Relaxed structures: Fm-3m YSe(100) on Pnma Ni2Si(100)

8 cells of YSe(100) on 5 of Ni2Si(100), with [011] along [011]; the film is strained by +1.8% and −3.7% in the plane and +0.4% along its normal. The learned potential PET-MAD placed the film on the substrate, for up to three pairs of terminations. DFT then relaxed up to 6 Å on each side of the interface, with the rest of the substrate held and the rest of the film rigid, and the same atoms of each slab alone.

The strained slab of Fm-3m YSe(100) alone (40 Se and 40 Y atoms), relaxed in r2SCAN+rVV10:
80
Lattice="3.698 6.9961 0 -14.7919 6.9961 0 0 0 25.6" pbc="T T F"
Se -1.949 3.735 6.745
Se -5.647 5.484 6.745
Se -9.345 7.233 6.745
Se -0.1 7.233 6.745
Se -13.043 8.982 6.745
Se -3.798 8.982 6.745
Se -7.496 10.731 6.745
Se -11.194 12.48 6.745
Y -1.025 1.111 7.273
Y -4.723 2.86 7.273
Y -8.421 4.609 7.273
Y 0.824 4.609 7.273
Y -12.119 6.358 7.273
Y -2.874 6.358 7.273
Y -6.572 8.107 7.273
Y -10.27 9.856 7.273
Y -1.948 3.734 9.733
Y -5.646 5.483 9.733
Y -9.344 7.232 9.733
Y -0.099 7.232 9.733
Y -13.042 8.981 9.733
Y -3.797 8.981 9.733
Y -7.495 10.73 9.733
Y -11.193 12.479 9.733
Se -1.024 1.11 10.02
Se -4.722 2.859 10.02
Se -8.42 4.609 10.02
Se 0.825 4.609 10.02
Se -12.118 6.357 10.02
Se -2.873 6.357 10.02
Se -6.571 8.107 10.02
Se -10.269 9.856 10.02
Y -1.023 1.111 12.806
Y -4.721 2.86 12.806
Se -1.947 3.734 12.806
Y -8.419 4.609 12.806
Y 0.826 4.609 12.806
Se -5.645 5.483 12.806
Y -12.117 6.358 12.806
Y -2.872 6.358 12.806
Se -9.343 7.232 12.806
Se -0.098 7.232 12.806
Y -6.57 8.107 12.806
Se -13.041 8.981 12.806
Se -3.796 8.981 12.806
Y -10.268 9.856 12.806
Se -7.494 10.73 12.806
Se -11.192 12.479 12.806
Se -1.024 1.11 15.598
Se -4.722 2.859 15.598
Se -8.42 4.608 15.598
Se 0.825 4.608 15.598
Se -12.118 6.357 15.598
Se -2.873 6.357 15.598
Se -6.571 8.106 15.598
Se -10.269 9.855 15.598
Y -1.95 3.732 15.76
Y -5.648 5.481 15.76
Y -9.346 7.23 15.76
Y -0.101 7.23 15.76
Y -13.044 8.979 15.76
Y -3.799 8.979 15.76
Y -7.497 10.728 15.76
Y -11.195 12.477 15.76
Y -1.027 1.111 18.324
Y -4.725 2.86 18.324
Y -8.422 4.609 18.324
Y 0.822 4.609 18.324
Y -12.12 6.358 18.324
Y -2.876 6.358 18.324
Y -6.574 8.107 18.324
Y -10.271 9.856 18.324
Se -1.95 3.735 18.746
Se -5.648 5.484 18.746
Se -9.346 7.233 18.746
Se -0.101 7.233 18.746
Se -13.044 8.982 18.746
Se -3.799 8.982 18.746
Se -7.497 10.731 18.746
Se -11.195 12.48 18.746

The interface (100 Ni, 40 Se, 50 Si and 40 Y atoms), relaxed in r2SCAN+rVV10:
230
Lattice="3.698 6.9961 0 -14.7919 6.9961 0 0 0 40.32" pbc="T T F"
Ni -10.169 4.843 7.295
Ni -6.471 4.843 7.295
Ni -2.773 4.843 7.295
Ni 0.925 4.843 7.295
Ni -10.169 11.839 7.295
Si -2.771 2.627 7.948
Si 0.927 2.627 7.948
Ni -13.865 7.342 7.914
Ni -10.167 7.342 7.914
Ni -6.47 7.342 7.914
Ni -2.771 7.342 7.914
Ni 0.927 7.342 7.914
Si -10.167 9.623 7.948
Si -6.469 9.623 7.948
Si -2.771 9.623 7.948
Si -12.016 6.073 7.999
Si -8.318 6.073 7.999
Si -4.62 6.073 7.999
Si -0.922 6.073 7.999
Si 2.776 6.073 7.999
Ni -4.621 3.864 8.605
Ni -0.923 3.864 8.605
Ni -12.017 10.86 8.605
Ni -8.319 10.86 8.605
Ni -4.621 10.86 8.605
Ni -0.923 1.465 9.072
Ni -12.017 8.461 9.072
Ni -8.319 8.461 9.072
Ni -4.621 8.461 9.072
Ni -0.923 8.461 9.072
Ni -10.167 5.466 9.596
Ni -6.469 5.466 9.596
Ni -2.771 5.466 9.596
Ni 0.927 5.466 9.596
Ni -10.167 12.462 9.596
Ni -2.773 3.023 10.238
Ni 0.925 3.023 10.238
Ni -10.169 10.019 10.238
Ni -6.471 10.019 10.238
Ni -2.773 10.019 10.238
Si -13.865 7.728 10.275
Si -10.167 7.728 10.275
Si -6.469 7.728 10.275
Si -2.771 7.728 10.275
Si 0.927 7.728 10.275
Si -8.319 4.254 10.838
Si -4.621 4.254 10.838
Si -0.923 4.254 10.838
Si -12.017 11.25 10.838
Si -8.319 11.25 10.838
Ni -12.017 6.543 10.924
Ni -8.319 6.543 10.924
Ni -4.621 6.543 10.924
Ni -0.923 6.543 10.924
Ni 2.775 6.543 10.924
Ni -0.926 1.973 11.569
Ni -12.02 8.969 11.569
Ni -8.322 8.969 11.569
Ni -4.624 8.969 11.569
Ni -0.926 8.969 11.569
Ni -10.17 4.97 12.011
Ni -6.472 4.97 12.011
Ni -2.774 4.97 12.011
Ni 0.924 4.97 12.011
Ni -10.17 11.966 12.011
Ni -13.867 7.415 12.59
Ni -10.169 7.415 12.59
Ni -6.471 7.415 12.59
Ni -2.773 7.415 12.59
Ni 0.924 7.415 12.59
Si -2.773 2.7 12.776
Si 0.924 2.7 12.776
Si -10.169 9.696 12.776
Si -6.471 9.696 12.776
Si -2.773 9.696 12.776
Si -12.018 6.198 13.18
Si -8.32 6.198 13.18
Si -4.622 6.198 13.18
Si -0.924 6.198 13.18
Si 2.773 6.198 13.18
Ni -4.622 3.917 13.366
Ni -0.924 3.917 13.366
Ni -12.018 10.913 13.366
Ni -8.32 10.913 13.366
Ni -4.622 10.913 13.366
Ni -0.936 1.429 13.986
Ni -12.015 8.422 13.975
Ni -8.309 8.416 14.01
Ni -4.624 8.411 14.008
Ni -0.922 8.425 14.016
Ni -10.173 5.543 14.44
Ni -10.171 12.56 14.445
Ni -6.454 5.572 14.46
Ni -2.786 5.583 14.458
Ni 0.927 5.592 14.453
Ni -6.449 3.085 15.001
Ni -2.787 3.097 15.015
Ni 0.915 3.117 14.98
Ni -10.168 10.076 15.044
Ni -6.47 10.058 15.032
Si -13.87 7.837 15.233
Si -10.182 7.797 15.224
Si -6.456 7.798 15.295
Si -2.781 7.826 15.285
Si 0.926 7.84 15.287
Si -8.308 4.278 15.671
Si -4.631 4.293 15.671
Si -0.927 4.302 15.675
Si -12.033 11.307 15.676
Si -8.318 11.268 15.663
Ni -8.326 6.543 15.815
Ni -12.029 6.556 15.829
Ni -0.931 6.584 15.816
Ni 2.78 6.59 15.823
Ni -4.62 6.562 15.916
Ni -12.073 9.084 16.334
Ni -0.908 2.11 16.364
Ni -8.315 9.005 16.44
Ni -4.573 9.101 16.396
Ni -0.92 9.063 16.481
Ni -10.176 4.903 16.909
Ni -2.756 4.915 16.945
Ni 0.906 4.93 16.925
Ni -10.153 11.951 16.917
Ni -6.495 4.888 16.97
Ni -10.187 7.332 17.412
Ni -13.846 7.433 17.431
Ni -6.516 7.36 17.502
Ni -2.761 7.423 17.502
Ni 0.915 7.376 17.481
Si -10.185 9.584 17.762
Si -6.485 9.613 17.855
Si -2.743 2.628 18.023
Si -0.984 6.157 18.045
Si -12.037 6.131 18.127
Si -8.349 6.132 18.068
Si 2.844 6.133 18.052
Ni -8.338 10.841 18.146
Si 0.93 2.615 18.172
Ni -4.617 3.881 18.178
Si -4.615 6.152 18.191
Si -2.781 9.614 18.162
Ni -12.016 10.876 18.151
Ni -0.892 3.879 18.28
Ni -4.675 10.886 18.322
Ni -0.934 1.35 18.677
Ni -11.968 8.378 18.666
Ni -4.673 8.391 18.694
Ni -8.405 8.348 18.916
Ni -0.88 8.378 18.955
Y 0.911 5.685 20.124
Y -10.189 11.068 20.232
Y -2.971 7.52 20.593
Y -6.388 9.267 20.712
Y -4.664 3.935 20.761
Y -8.386 5.772 20.899
Y -0.954 2.269 21.022
Y -12.083 7.629 21.041
Se -0.058 8.246 21.332
Se -9.234 8.487 21.318
Se -1.964 4.921 21.411
Se -7.41 11.908 21.431
Se -5.663 6.564 21.527
Se -13.015 10.293 21.549
Se -11.086 13.553 21.48
Se -3.682 10.156 21.572
Se -0.997 2.255 24.171
Se -4.666 4.007 24.197
Se -8.384 5.77 24.182
Se -12.051 7.529 24.18
Se -2.844 7.51 24.201
Y -0.089 8.372 24.246
Se -6.511 9.265 24.179
Se -10.213 11.004 24.243
Y -1.897 4.892 24.267
Se 0.866 5.774 24.256
Y -5.607 6.631 24.327
Y -9.266 8.4 24.253
Y -13.003 10.149 24.326
Y -3.749 10.143 24.35
Y -7.453 11.888 24.284
Y -11.136 13.625 24.294
Y -0.977 2.266 27.155
Y -4.675 4.015 27.155
Se -1.901 4.89 27.155
Y -8.373 5.764 27.155
Y 0.872 5.764 27.155
Se -5.599 6.639 27.155
Y -12.071 7.513 27.155
Y -2.826 7.513 27.155
Se -9.297 8.388 27.155
Se -0.052 8.388 27.155
Y -6.524 9.262 27.155
Se -12.995 10.137 27.155
Se -3.75 10.137 27.155
Y -10.222 11.011 27.155
Se -7.448 11.886 27.155
Se -11.146 13.635 27.155
Se -0.978 2.266 29.948
Se -4.676 4.015 29.948
Se -8.374 5.764 29.948
Se 0.871 5.764 29.948
Se -12.072 7.513 29.948
Se -2.827 7.513 29.948
Se -6.525 9.262 29.948
Se -10.223 11.011 29.948
Y -1.904 4.887 30.109
Y -5.602 6.636 30.109
Y -9.3 8.385 30.109
Y -0.055 8.385 30.109
Y -12.998 10.134 30.109
Y -3.753 10.134 30.109
Y -7.451 11.883 30.109
Y -11.149 13.633 30.109
Y -0.98 2.267 32.674
Y -4.678 4.016 32.674
Y -8.376 5.765 32.674
Y 0.869 5.765 32.674
Y -12.075 7.514 32.674
Y -2.829 7.514 32.674
Y -6.527 9.263 32.674
Y -10.225 11.012 32.674
Se -1.904 4.891 33.095
Se -5.602 6.639 33.095
Se -9.3 8.389 33.095
Se -0.055 8.389 33.095
Se -12.998 10.138 33.095
Se -3.753 10.138 33.095
Se -7.451 11.887 33.095
Se -11.149 13.636 33.095

The interface (100 Ni, 40 Se, 50 Si and 40 Y atoms), relaxed in r2SCAN+rVV10:
230
Lattice="3.698 6.9961 0 -14.7919 6.9961 0 0 0 40.32" pbc="T T F"
Ni -0.922 1.722 7.253
Ni -12.016 8.718 7.253
Ni -8.318 8.718 7.253
Ni -4.62 8.718 7.253
Ni -0.922 8.718 7.253
Ni -10.168 4.984 7.538
Ni -6.47 4.984 7.538
Ni -2.772 4.984 7.538
Ni 0.926 4.984 7.538
Ni -10.168 11.981 7.538
Si -2.772 2.739 8.089
Si 0.926 2.739 8.089
Si -10.168 9.735 8.089
Si -6.47 9.735 8.089
Si -2.772 9.735 8.089
Si -12.017 6.193 8.184
Si -8.319 6.193 8.184
Si -4.62 6.193 8.184
Si -0.922 6.193 8.184
Si 2.776 6.193 8.184
Ni -13.866 7.433 8.303
Ni -10.168 7.433 8.303
Ni -6.47 7.433 8.303
Ni -2.772 7.433 8.303
Ni 0.926 7.433 8.303
Ni -4.62 3.917 8.793
Ni -0.922 3.918 8.793
Ni -12.016 10.914 8.793
Ni -8.318 10.914 8.793
Ni -4.62 10.914 8.793
Ni -0.923 1.501 9.57
Ni -12.017 8.497 9.57
Ni -8.319 8.497 9.57
Ni -4.621 8.497 9.57
Ni -0.923 8.497 9.57
Ni -10.167 5.511 9.895
Ni -6.469 5.511 9.895
Ni -2.771 5.511 9.895
Ni 0.927 5.511 9.895
Ni -10.167 12.507 9.895
Ni -2.772 3.04 10.456
Ni 0.925 3.04 10.456
Ni -10.168 10.037 10.456
Ni -6.47 10.037 10.456
Ni -2.772 10.037 10.456
Si -13.866 7.736 10.681
Si -10.168 7.736 10.681
Si -6.47 7.736 10.681
Si -2.772 7.736 10.681
Si 0.926 7.736 10.681
Si -8.319 4.264 11.062
Si -4.621 4.264 11.062
Si -0.923 4.264 11.062
Si -12.017 11.26 11.062
Si -8.319 11.26 11.062
Ni -12.017 6.542 11.315
Ni -8.319 6.542 11.315
Ni -4.621 6.542 11.315
Ni -0.923 6.542 11.315
Ni 2.775 6.542 11.315
Ni -0.926 2.028 11.938
Ni -12.02 9.024 11.938
Ni -8.322 9.024 11.938
Ni -4.624 9.024 11.938
Ni -0.926 9.024 11.938
Ni -10.169 4.943 12.324
Ni -6.471 4.943 12.324
Ni -2.773 4.943 12.324
Ni 0.925 4.943 12.324
Ni -10.169 11.939 12.324
Ni -13.867 7.415 12.954
Ni -10.169 7.415 12.954
Ni -6.471 7.415 12.954
Ni -2.773 7.415 12.954
Ni 0.924 7.415 12.954
Si -2.773 2.7 13.14
Si 0.924 2.7 13.14
Si -10.169 9.696 13.14
Si -6.471 9.696 13.14
Si -2.773 9.696 13.14
Si -12.016 6.191 13.549
Si -8.31 6.181 13.553
Si -4.617 6.184 13.555
Si -0.935 6.193 13.557
Si 2.765 6.197 13.556
Ni -12.024 10.912 13.739
Ni -8.321 10.901 13.734
Ni -4.617 3.903 13.774
Ni -0.934 3.918 13.79
Ni -4.619 10.893 13.759
Ni -12.014 8.438 14.344
Ni -8.302 8.407 14.348
Ni -0.943 1.442 14.36
Ni -4.611 8.389 14.388
Ni -0.951 8.411 14.396
Ni -10.171 5.519 14.735
Ni -10.166 12.528 14.73
Ni -6.451 5.53 14.767
Ni 0.908 5.547 14.764
Ni -2.78 5.562 14.79
Ni 0.916 3.088 15.44
Ni -6.472 10.037 15.415
Ni -2.773 10.038 15.433
Ni -10.174 10.073 15.397
Ni -2.782 3.074 15.466
Si -13.859 7.798 15.566
Si -10.173 7.784 15.596
Si -6.468 7.774 15.689
Si 0.911 7.804 15.661
Si -2.786 7.78 15.778
Si -8.322 4.242 16.026
Si -12.016 11.299 15.999
Si -8.335 11.252 15.988
Si -4.628 4.266 16.052
Si -0.934 4.281 16.099
Ni -8.325 6.535 16.104
Ni -12.019 6.562 16.107
Ni 2.781 6.582 16.088
Ni -4.634 6.533 16.226
Ni -0.925 6.572 16.185
Ni -8.407 8.945 16.809
Ni -11.972 9.044 16.792
Ni -0.905 2.01 16.86
Ni -4.604 8.974 16.874
Ni -0.973 9.015 16.928
Ni -10.201 5.035 17.16
Ni -6.51 5.029 17.218
Ni 0.951 5.096 17.242
Ni -10.136 12.126 17.16
Ni -2.772 5.102 17.294
Ni -13.77 7.567 17.816
Ni -10.318 7.424 17.863
Ni 1.002 7.51 17.893
Si -6.558 9.751 17.89
Si 0.999 2.858 18.035
Ni -6.509 7.422 17.963
Si -2.775 2.775 18.134
Ni -2.822 7.514 18.126
Si -10.142 9.582 18.279
Si -2.822 9.774 18.325
Ni -11.882 10.991 18.315
Si -12.093 6.15 18.427
Si -8.49 6.307 18.351
Si -0.853 6.283 18.424
Si 2.922 6.307 18.355
Ni -8.385 10.904 18.364
Ni -4.705 10.957 18.41
Ni -4.66 3.993 18.465
Ni -0.907 3.967 18.502
Si -4.657 6.247 18.534
Y -0.494 1.514 20.14
Y 1.277 5.136 20.289
Y -5.246 8.822 20.257
Y -7.02 5.316 20.493
Y -10.815 7.304 20.753
Y -3.739 3.556 20.897
Y -1.917 7.03 20.904
Y -9.058 10.842 20.935
Se -8.051 8.087 21.494
Se -11.829 9.944 21.516
Se -6.218 11.563 21.519
Se -1.065 4.252 21.62
Se -13.605 6.504 21.578
Se 0.804 7.814 21.598
Se -2.72 9.697 21.649
Se -4.549 6.261 21.692
Se -3.601 3.635 24.332
Se -1.739 7.13 24.329
Se -10.938 7.167 24.331
Y -8.166 8.032 24.324
Y -11.896 9.787 24.324
Se -9.102 10.664 24.303
Y -6.318 11.527 24.332
Y -10.038 13.295 24.343
Se 0.117 1.905 24.381
Y -0.816 4.51 24.429
Se -7.262 5.398 24.36
Se 1.968 5.402 24.363
Y 1.036 8.016 24.418
Se -5.418 8.897 24.379
Y -4.503 6.266 24.479
Y -2.661 9.756 24.456
Y 0.122 1.901 27.282
Y -3.576 3.65 27.282
Se -0.802 4.525 27.282
Y -7.274 5.399 27.282
Y 1.971 5.399 27.282
Se -4.5 6.274 27.282
Y -10.972 7.149 27.282
Y -1.727 7.149 27.282
Se -8.198 8.023 27.282
Se 1.047 8.023 27.282
Y -5.425 8.898 27.282
Se -11.896 9.772 27.282
Se -2.651 9.772 27.282
Y -9.123 10.647 27.282
Se -6.349 11.521 27.282
Se -10.047 13.27 27.282
Se 0.121 1.901 30.075
Se -3.577 3.65 30.075
Se -7.275 5.399 30.075
Se 1.97 5.399 30.075
Se -10.973 7.148 30.075
Se -1.728 7.148 30.075
Se -5.426 8.897 30.075
Se -9.124 10.646 30.075
Y -0.805 4.523 30.236
Y -4.503 6.272 30.236
Y -8.201 8.021 30.236
Y 1.044 8.021 30.236
Y -11.899 9.77 30.236
Y -2.654 9.77 30.236
Y -6.352 11.519 30.236
Y -10.05 13.268 30.236
Y 0.118 1.902 32.801
Y -3.58 3.651 32.801
Y -7.278 5.4 32.801
Y 1.967 5.4 32.801
Y -10.976 7.149 32.801
Y -1.731 7.149 32.801
Y -5.429 8.898 32.801
Y -9.127 10.647 32.801
Se -0.805 4.526 33.222
Se -4.503 6.275 33.222
Se -8.201 8.024 33.222
Se 1.044 8.024 33.222
Se -11.899 9.773 33.222
Se -2.654 9.773 33.222
Se -6.352 11.522 33.222
Se -10.05 13.271 33.222
